Relaxed structures: In0.75Ga0.25As/In0.3125Al0.1875Ga0.5As0.4375P0.5625 on In0.375Al0.625As(001)

Each layer is strained to the substrate's lattice, and an alloy is one quasirandom cell.

Bulk In0.3125Al0.1875Ga0.5As0.4375P0.5625, strained in its (001) plane (3 Al, 7 As, 8 Ga, 5 In and 9 P atoms), relaxed in r2SCAN+rVV10:
32
Lattice="8.235 0 0 0 8.235 0 0 0 11.0292" pbc="T T T"
Ga 4.147 0.043 0.624
Ga 8.197 0.002 0.672
Al 0.015 4.112 0.719
Ga 4.105 4.075 0.666
P 6.164 0.086 1.947
P 6.146 4.029 1.946
As 2.063 0.094 1.976
P 2.091 4.017 1.968
Al 6.124 2.058 3.32
Ga 2.111 2.106 3.374
In 2.103 6.129 3.402
In 6.126 6.178 3.351
P 4.12 1.982 4.691
As 8.23 2.17 4.68
As 8.214 6.06 4.899
P 4.131 6.269 4.895
Ga 4.103 0.051 6.147
In 0.023 0.06 6.224
In 4.142 4.076 6.196
Al 8.201 4.051 6.276
As 6.062 0.103 7.616
P 6.249 4.009 7.62
As 2.176 0.002 7.7
As 1.987 4.115 7.703
Ga 6.123 2.106 9.011
In 6.174 6.131 9.041
Ga 2.116 2.059 9.055
Ga 2.073 6.175 9.114
P 4.131 2.086 10.347
As 8.223 2.058 10.345
P 0.082 6.172 10.475
P 4.043 6.154 10.466

A superlattice of the two layers (5 Al, 34 As, 17 Ga, 26 In and 14 P atoms), relaxed in r2SCAN:
96
Lattice="8.235 0 0 0 8.235 0 0 0 34.9665" pbc="T T T"
In 4.117 0.045 0.67
Ga 4.129 4.078 0.687
In 0.007 0.056 0.794
In 8.228 4.064 0.817
As 2.203 4.098 2.221
As 6.034 4.088 2.229
As 2.109 0.009 2.316
As 6.133 0.021 2.302
In 6.101 6.156 3.829
In 2.144 2.079 3.87
In 6.093 2.073 3.874
In 2.144 6.148 3.866
As 0 2.069 5.326
As 8.22 6.166 5.336
As 4.119 2.057 5.574
As 4.147 6.173 5.578
In 8.205 0.013 6.915
Ga 4.136 4.103 6.948
In 8.205 4.106 6.915
Ga 4.132 0.01 6.953
As 2.146 4.118 8.346
As 6.079 4.025 8.442
As 2.152 8.232 8.368
As 6.067 0.092 8.464
In 2.107 2.071 9.942
Ga 6.106 2.075 9.941
In 2.123 6.161 9.94
In 6.116 6.163 9.942
As 8.129 2.057 11.338
As 0.004 6.181 11.425
As 4.204 2.146 11.517
As 4.118 6.086 11.606
In 4.136 0.017 13.049
In 8.209 0.021 12.977
Ga 4.13 4.101 13.023
In 8.219 4.099 12.968
As 2.139 4.106 14.468
As 6.093 4.13 14.486
As 2.032 0.001 14.571
As 6.198 8.22 14.616
In 2.06 2.08 16.111
In 6.171 2.098 16.105
In 2.061 6.147 16.132
In 6.173 6.134 16.162
As 4.121 2.062 17.689
As 8.228 2.104 17.695
As 0.003 6.14 17.771
As 4.114 6.166 17.76
Ga 8.188 0.043 19.039
Ga 4.158 0.032 19.071
Ga 4.117 4.077 19.088
Al 8.231 4.081 19.146
As 2.046 0.087 20.379
P 6.183 0.099 20.373
P 2.089 4.025 20.378
P 6.143 4.018 20.388
Ga 2.111 2.106 21.78
Al 6.126 2.057 21.758
In 2.09 6.131 21.82
In 6.142 6.183 21.769
P 4.114 1.979 23.11
As 0.002 2.174 23.101
As 8.216 6.06 23.33
P 4.132 6.271 23.298
Ga 4.102 0.046 24.561
In 0.027 0.065 24.644
In 4.141 4.08 24.61
Al 8.204 4.05 24.698
As 6.062 0.102 26.027
P 6.252 4.011 26.036
As 2.18 0.001 26.115
As 1.986 4.117 26.123
Ga 6.126 2.104 27.422
Ga 2.117 2.057 27.467
In 6.18 6.135 27.457
Ga 2.073 6.18 27.531
As 8.225 2.046 28.761
P 4.135 2.089 28.751
P 0.086 6.188 28.897
P 4.047 6.154 28.876
Ga 4.155 0.048 30.052
Al 0.018 4.112 30.137
Ga 4.107 4.073 30.104
Ga 8.199 0.007 30.157
As 2.105 0.101 31.434
P 6.132 0.089 31.414
P 2.077 4.012 31.391
P 6.166 4.03 31.361
Ga 2.127 2.126 32.827
Al 6.114 2.089 32.761
In 2.13 6.112 32.828
In 6.112 6.152 32.791
As 8.223 2.072 34.093
P 4.135 2.17 34.164
As 8.229 6.172 34.283
P 4.131 6.065 34.359
